Relaxed structures: amorphous Co83Zr12Hf5

A learned potential made each cell by melting and quenching, and DFT then relaxed it at 0 K.

A cell of the glass, with its volume free (Co82Hf5Zr12), relaxed in r2SCAN:
99
Lattice="10.8034 0 0 0 10.8034 0 0 0 10.8034" pbc="T T T"
Co 3.524 5.875 0.007
Zr 0.83 4.968 0.118
Co 9.964 0.884 0.378
Co 8.98 5.343 0.428
Co 6.805 6.526 0.433
Co 5.851 10.789 0.452
Co 4.961 4.13 0.582
Co 1.139 2.375 0.736
Co 4.976 7.953 0.911
Co 7.278 8.812 1.132
Co 6.172 2.299 1.258
Co 2.491 7.498 1.302
Co 0.113 7.307 1.357
Co 3.645 2.082 1.456
Co 8.87 2.917 1.511
Zr 3.5 10.02 1.523
Co 9.699 9.537 1.572
Co 7.658 0.316 1.863
Co 2.883 4.244 1.891
Co 8.64 7.128 2.02
Co 1.334 0.652 2.2
Co 4.547 5.891 2.177
Zr 7.127 4.782 2.356
Co 9.919 5.129 2.575
Co 5.786 9.557 2.846
Co 5.161 0.975 2.931
Co 1.494 6.121 2.932
Co 6.365 7.303 2.918
Hf 0.882 3.328 3.205
Co 4.921 3.537 3.234
Zr 9.666 1.026 3.282
Co 7.174 2.306 3.344
Hf 0.863 9.127 3.339
Co 10.265 7.05 3.773
Zr 3.775 7.818 3.808
Co 3.171 2.189 3.894
Zr 8.422 9.013 3.905
Co 2.974 10.608 3.969
Co 8.959 3.693 4.13
Co 7.115 0.196 4.282
Co 2.956 4.969 4.286
Co 5.347 5.687 4.538
Co 1.038 0.934 4.683
Co 6.693 3.843 5.113
Zr 7.861 6.282 5.131
Co 4.974 10.386 5.109
Co 5.486 1.798 5.156
Co 6.072 8.376 5.291
Co 1.663 7.324 5.419
Zr 10.732 5.192 5.514
Co 8.024 1.937 5.595
Co 10.262 2.513 5.714
Co 1.717 3.012 5.826
Co 10.193 8.081 5.773
Co 9.655 10.752 5.881
Co 2.977 0.899 6.081
Co 3.342 9.159 6.079
Co 1.137 9.776 6.054
Zr 4.23 3.591 6.242
Co 2.162 5.259 6.52
Co 6.817 0.205 6.572
Co 8.508 4.039 6.793
Hf 4.287 6.644 6.792
Co 0.76 1.135 7.114
Co 6.437 5.014 7.298
Co 9.102 6.676 7.34
Co 6.58 7.359 7.364
Co 6.452 2.571 7.508
Hf 8.236 9.192 7.533
Co 5.174 9.251 7.534
Co 4.704 0.885 7.55
Co 2.306 7.985 7.793
Co 0.132 8.553 7.921
Co 0.533 6.239 8.038
Zr 8.974 1.745 8.126
Co 2.787 2.318 8.147
Co 0.734 3.66 8.055
Co 2.37 10.432 8.19
Co 2.638 5.368 8.721
Co 4.677 4.204 8.822
Co 9.576 4.821 8.757
Co 10.302 10.494 8.771
Co 6.563 0.215 8.918
Co 7.663 6.259 9.087
Co 0.804 1.652 9.379
Co 5.316 6.396 9.367
Co 4.374 10.218 9.549
Co 3.679 8.071 9.665
Co 6.421 8.605 9.685
Co 5.045 2.011 9.839
Hf 7.161 3.914 9.861
Co 1.466 7.262 9.947
Zr 9.465 7.71 10.076
Co 9.849 3.066 10.226
Co 2.867 0.964 10.316
Co 2.93 3.402 10.285
Co 8.39 10.164 10.25
Co 7.705 1.567 10.547
Zr 1.026 9.753 10.67

A cell of the glass, with its volume free (Co84Hf5Zr12), relaxed in r2SCAN:
101
Lattice="10.8533 0 0 0 10.8533 0 0 0 10.8533" pbc="T T T"
Zr 7.539 0.574 0.059
Co 6.284 5.585 0.077
Co 2.301 4.466 0.371
Hf 1.289 10.656 0.367
Co 7.072 3.154 0.627
Co 3.413 8.678 0.609
Co 4.794 3.731 0.725
Co 9.752 7.12 0.664
Co 4.061 6.012 0.894
Co 2.803 2.134 1.059
Co 5.615 7.824 1.147
Co 9.383 2.644 1.228
Co 10.595 4.866 1.354
Co 3.711 0.019 1.468
Co 5.869 10.045 1.481
Co 9.807 0.338 1.59
Co 8.215 4.869 1.705
Co 8.26 9.23 1.731
Zr 1.579 6.733 1.861
Co 7.694 7.04 1.882
Co 5.3 1.746 2.039
Co 10.748 8.835 1.987
Co 0.918 3.064 2.186
Co 5.842 5.543 2.486
Co 1.166 0.735 2.71
Co 4.07 7.307 2.821
Co 9.8 6.516 2.933
Co 6.811 3.325 2.982
Zr 3.547 4.113 3.092
Zr 7.596 0.417 3.299
Zr 2.562 9.419 3.427
Co 3.208 1.421 3.522
Co 10 1.574 3.602
Co 4.971 10.542 3.631
Hf 6.305 8.257 3.712
Zr 9.458 4.014 3.836
Co 10.334 10.119 3.791
Co 8.921 8.379 3.932
Co 0.891 5.347 4.045
Co 7.57 5.921 4.126
Co 0.485 7.84 4.252
Co 5.444 1.844 4.377
Co 1.282 2.96 4.478
Co 2.689 6.957 4.597
Co 4.833 6.055 4.75
Co 6.098 4.131 5.02
Co 7.743 2.201 5.135
Hf 1.066 0.468 5.33
Co 9.593 6.357 5.39
Co 4.549 8.781 5.456
Co 8.981 0.07 5.614
Co 3.597 2.68 5.631
Co 2.69 4.774 5.64
Co 3.883 0.265 5.691
Co 9.966 2.31 5.927
Co 7.78 8.672 5.907
Co 6.446 10.743 5.954
Co 0.144 4.365 6.128
Co 1.121 6.53 6.224
Co 6.521 6.578 6.197
Co 2.221 8.896 6.285
Hf 10.387 8.699 6.48
Co 5.842 2.214 6.639
Co 1.562 2.445 6.839
Hf 8.129 4.371 6.799
Co 4.813 4.489 6.998
Zr 3.853 6.965 7.27
Co 8.071 1.731 7.486
Co 10.549 0.78 7.578
Co 4.309 9.889 7.642
Co 2.145 10.85 7.609
Co 8.272 7.118 7.651
Co 6.162 8.533 7.694
Co 3.798 1.75 7.824
Co 10.288 5.849 7.777
Co 10.369 3.161 8.196
Zr 8.373 10.14 8.172
Zr 1.919 4.555 8.308
Co 1.211 7.429 8.303
Co 5.939 0.493 8.365
Co 6.336 5.985 8.502
Co 0.458 9.769 8.793
Co 1.396 1.694 9.099
Zr 6.089 3.234 9.085
Co 2.814 8.924 9.145
Co 9.902 7.731 9.174
Co 4.278 5.088 9.507
Co 8.627 2.585 9.56
Co 3.28 0.342 9.736
Co 3.34 2.875 9.785
Co 4.832 7.418 9.762
Zr 8.764 5.071 9.922
Co 10.148 0.978 9.979
Co 2.635 6.682 10.026
Co 5.189 9.741 10.014
Co 0.433 5.82 10.126
Zr 7.412 8.057 10.15
Co 5.063 1.363 10.65
Co 0.332 3.227 10.568
Co 0.92 8.203 10.616
Co 9.7 9.541 10.687

A cell of the glass, with its volume free (Co82Hf5Zr12), relaxed in r2SCAN:
99
Lattice="10.8006 0 0 0 10.8006 0 0 0 10.8006" pbc="T T T"
Co 8.932 7.984 0.024
Zr 4.024 2.991 0.079
Co 1.373 4.126 0.112
Hf 3.501 8.081 0.123
Co 0.805 8.165 0.113
Co 6.716 3.594 0.215
Co 7.873 10.204 0.24
Co 10.443 6.092 0.401
Co 3.775 0.099 0.543
Co 5.948 1.075 0.471
Zr 9.38 3.728 0.653
Co 3.222 5.566 0.728
Co 10.018 1.019 0.941
Co 1.543 10.318 0.965
Co 7.66 6.106 1.339
Co 5.699 9.61 1.261
Co 10.136 9.544 1.429
Co 7.728 1.801 1.64
Co 1.019 2.342 1.632
Co 5.372 7.346 1.921
Co 5.289 4.915 2.02
Co 7.722 8.513 2.051
Co 9.85 7.432 2.258
Co 5.421 2.584 2.37
Co 7.369 3.968 2.539
Hf 1.022 4.998 2.548
Co 3.296 3.732 2.632
Hf 1.67 8.283 2.809
Co 4.013 9.273 2.88
Co 0.545 0.297 3.019
Co 5.832 0.392 2.956
Zr 3.099 1.088 2.999
Co 9.284 5.372 3.032
Co 3.597 6.311 3.024
Co 9.628 2.75 3.061
Zr 8.754 0.011 3.196
Hf 6.905 6.403 3.824
Co 6.24 8.976 3.772
Co 7.171 2.112 3.988
Co 1.031 2.546 3.988
Co 5.545 4.145 4.384
Co 10.732 6.976 4.411
Co 8.687 8.345 4.358
Co 10.753 9.338 4.603
Co 8.176 4.072 4.71
Co 2.021 6.205 4.657
Co 10.569 4.351 4.819
Co 2.232 10.001 4.835
Co 4.899 1.947 4.897
Co 4.451 10.435 4.991
Zr 4.283 7.621 5.212
Co 9.273 2.001 5.279
Zr 2.814 3.908 5.25
Co 0.435 0.743 5.397
Co 8.938 6.159 5.45
Zr 7.008 10.731 5.564
Co 1.632 8.027 5.997
Co 2.785 1.408 6.182
Co 6.83 5.442 6.219
Co 7.38 7.943 6.23
Co 9.328 10.31 6.401
Co 0.479 2.827 6.543
Zr 6.832 2.818 6.679
Co 4.683 4.986 6.73
Co 9.896 8.104 6.747
Co 9.218 3.963 6.864
Zr 0.376 5.76 6.936
Co 5.485 9.148 6.924
Co 0.767 9.89 7.009
Co 5.075 0.779 7.097
Co 3.19 10.04 7.136
Co 2.881 6.239 7.203
Co 9.449 1.525 7.622
Co 4.395 2.966 7.657
Co 8.443 6.088 7.751
Co 1.234 1.037 7.975
Co 7.571 0.225 8.195
Co 3.61 8.112 8.246
Zr 5.903 6.965 8.319
Zr 2.085 3.57 8.427
Co 1.277 8.066 8.377
Co 7.987 8.694 8.535
Co 3.46 1.125 8.836
Co 6.03 4.378 8.836
Co 8.229 3.556 8.896
Co 10.053 7.204 9.032
Co 6.066 1.91 9.116
Co 10.286 4.742 9.166
Co 3.833 5.43 9.212
Hf 5.36 10.029 9.328
Co 10.601 2.405 9.441
Co 2.221 9.959 9.415
Zr 10.192 10.184 9.419
Co 1.58 6.147 9.671
Co 8.01 5.775 9.942
Co 8.276 1.559 10.058
Co 1.713 1.436 10.411
Co 6.645 7.931 10.678
Co 5.562 5.787 10.756

A cell of the glass, with its volume free (Co84Hf5Zr12), relaxed in r2SCAN:
101
Lattice="10.857 0 0 0 10.857 0 0 0 10.857" pbc="T T T"
Co 2.419 1.491 0.015
Co 7.315 10.582 0.072
Co 5.012 2.202 0.181
Co 0.995 5.239 0.422
Co 7.625 5.557 0.472
Co 9.087 1.413 0.575
Co 4.721 0.085 0.789
Co 4.128 8.617 1.014
Co 0.25 0.266 1.143
Zr 3.203 3.917 1.17
Co 2.378 10.154 1.22
Co 3.593 6.47 1.403
Hf 0.306 2.821 1.5
Co 6.087 4.021 1.655
Co 6.326 9.152 1.699
Co 8.421 3.338 1.849
Co 9.772 5.163 1.821
Co 0.18 8.961 1.831
Co 6.021 6.789 1.898
Co 8.718 10.202 2.031
Zr 6.852 1.169 2.207
Co 0.696 6.723 2.158
Co 2.543 1.365 2.31
Zr 8.712 7.606 2.317
Co 4.652 2.391 2.778
Co 2.388 8.422 2.803
Co 9.894 1.172 3.012
Co 4.283 10.442 2.968
Co 0.865 4.553 3.112
Co 7.605 5.279 3.156
Co 2.667 6.004 3.441
Co 4.971 5.085 3.472
Co 4.471 7.699 3.542
Co 1.301 10.591 3.614
Co 6.779 3.205 3.905
Co 2.886 3.676 3.856
Co 9.795 9.721 4.021
Co 10.037 5.941 4.086
Co 0.448 7.982 4.143
Co 1.043 2.33 4.262
Co 6.49 6.973 4.342
Zr 6.751 9.493 4.273
Co 3.318 1.326 4.502
Zr 9.333 3.401 4.53
Co 8.083 0.795 4.577
Co 5.654 1.019 4.67
Co 4.809 3.214 5.11
Co 10.549 0.692 5.283
Co 8.634 7.274 5.301
Co 2.432 7.416 5.285
Zr 3.528 9.652 5.328
Hf 1.2 5.135 5.623
Co 3.866 5.409 5.629
Co 0.89 9.413 5.957
Zr 6.755 5.296 6.139
Co 1.793 0.753 6.163
Co 6.822 2.467 6.247
Co 2.66 2.984 6.207
Co 4.762 7.511 6.301
Co 10.785 7.263 6.364
Co 8.919 1.545 6.537
Co 6.962 8.259 6.576
Co 6.835 0.051 6.724
Co 9.625 5.208 6.663
Hf 9.166 9.622 6.664
Zr 4.4 1.149 7.16
Co 4.816 3.86 7.315
Zr 0.16 2.826 7.385
Co 2.284 7.037 7.568
Co 8.284 3.713 7.66
Co 5.15 9.497 7.68
Co 2.373 9.671 7.838
Co 0.12 0.103 7.862
Co 2.499 4.541 7.863
Co 4.52 5.916 8.106
Hf 8.836 6.958 8.443
Co 0.308 8.463 8.366
Co 2.119 1.325 8.494
Co 6.209 7.42 8.542
Co 0.529 5.782 8.59
Co 6.177 2.73 8.663
Co 7.41 9.517 8.676
Zr 8.438 1.166 8.855
Co 6.913 5.142 8.956
Co 3.855 8.047 8.992
Co 5.792 0.551 9.332
Co 3.655 2.96 9.26
Co 3.575 10.412 9.698
Co 1.399 3.535 9.769
Co 0.077 1.552 9.905
Co 3.038 5.615 9.88
Co 1.258 10.396 9.886
Zr 9.554 4.187 9.994
Co 5.598 9.172 10.16
Co 5.243 4.451 10.324
Hf 9.677 9.473 10.297
Co 5.212 6.729 10.529
Zr 1.697 7.805 10.583
Co 7.261 2.919 10.682
Co 7.473 7.834 10.691
Co 10 6.89 10.827
